Relaxed surfaces of UCu2Si2 (I4/mmm)

Miller indices refer to the conventional cell with roughly a = 4.0 Å, c = 9.9 Å. A slab's termination, or an adsorbate's site, needn't be the most stable one. Unless it was free, the lattice is the bulk crystal's, which may come from another functional.

A (101) slab (4 Cu, 4 Si and 2 U atoms, net moment 0.6 μB), relaxed in RPBE with the first 5 atoms held:
10
Lattice="3.9926 0 0 -1.9963 5.4384 0 0 0 21.9535" pbc="T T F"
Cu 0 4.464 6.735
Si 1.996 3.268 6.964
Si 1.996 1.11 7.874
Cu 1.996 5.279 8.334
U 0 2.923 9.262
Cu 1.996 0.619 10.23
Si 1.996 4.673 10.669
Si 1.996 2.526 11.847
Cu 0 1.284 11.997
U 0 4.482 12.777

A (101) slab (4 Cu, 4 Si and 2 U atoms, net moment 0.6 μB), relaxed in RPBE with the first 5 atoms held:
10
Lattice="3.9926 0 0 -1.9963 5.4384 0 0 0 21.9535" pbc="T T F"
U 0 4.495 6.667
Cu 0 1.327 7.43
Si 1.996 2.56 7.66
Si 1.996 4.75 8.762
Cu 1.996 0.567 9.262
U 0 2.925 10.164
Cu 1.996 5.328 11.162
Si 1.996 1.137 11.576
Si 1.996 3.295 12.471
Cu 0 4.479 12.703

A (101) slab with H added as an adsorbate (8 Cu, 1 H, 8 Si and 4 U atoms, net moment 0.9 μB), relaxed in RPBE with the first 10 atoms held:
21
Lattice="1.9963 5.4384 0 -7.9852 0 0 0 0 21.9535" pbc="T T F"
Cu -3.993 4.464 6.735
Cu 0 4.464 6.735
Si -5.989 3.268 6.964
Si -1.996 3.268 6.964
Si -5.989 1.11 7.874
Si -1.996 1.11 7.874
Cu -5.989 5.279 8.334
Cu -1.996 5.279 8.334
U -3.993 2.923 9.262
U 0 2.923 9.262
Cu -5.969 0.588 10.218
Cu -2.017 0.623 10.247
Si -5.99 4.686 10.642
Si -1.995 4.671 10.706
Si -5.972 2.506 11.757
Cu -0.012 1.333 11.919
Si -2.016 2.558 11.882
Cu -3.985 1.265 12.022
U 0.142 4.482 12.842
U -4.133 4.475 12.851
H -5.991 4.664 14.122

A (101) slab with CO added as an adsorbate (1 C, 8 Cu, 1 O, 8 Si and 4 U atoms, net moment 0.5 μB), relaxed in RPBE with the first 10 atoms held:
22
Lattice="1.9963 5.4384 0 -7.9852 0 0 0 0 21.9535" pbc="T T F"
Cu -3.993 4.464 6.735
Cu 0 4.464 6.735
Si -5.989 3.268 6.964
Si -1.996 3.268 6.964
Si -5.989 1.11 7.874
Si -1.996 1.11 7.874
Cu -5.989 5.279 8.334
Cu -1.996 5.279 8.334
U -3.993 2.923 9.262
U 0 2.923 9.262
Cu -5.995 0.604 10.226
Cu -1.998 0.637 10.255
Si -6.007 4.702 10.624
Si -1.989 4.712 10.703
Si -5.973 2.549 11.726
Si -1.999 2.579 11.806
Cu -3.982 1.307 12
Cu 0.019 1.32 12.085
U -4.129 4.558 12.848
U 0.107 4.528 12.899
C -5.886 5.323 13.953
O 1.011 5.369 14.716
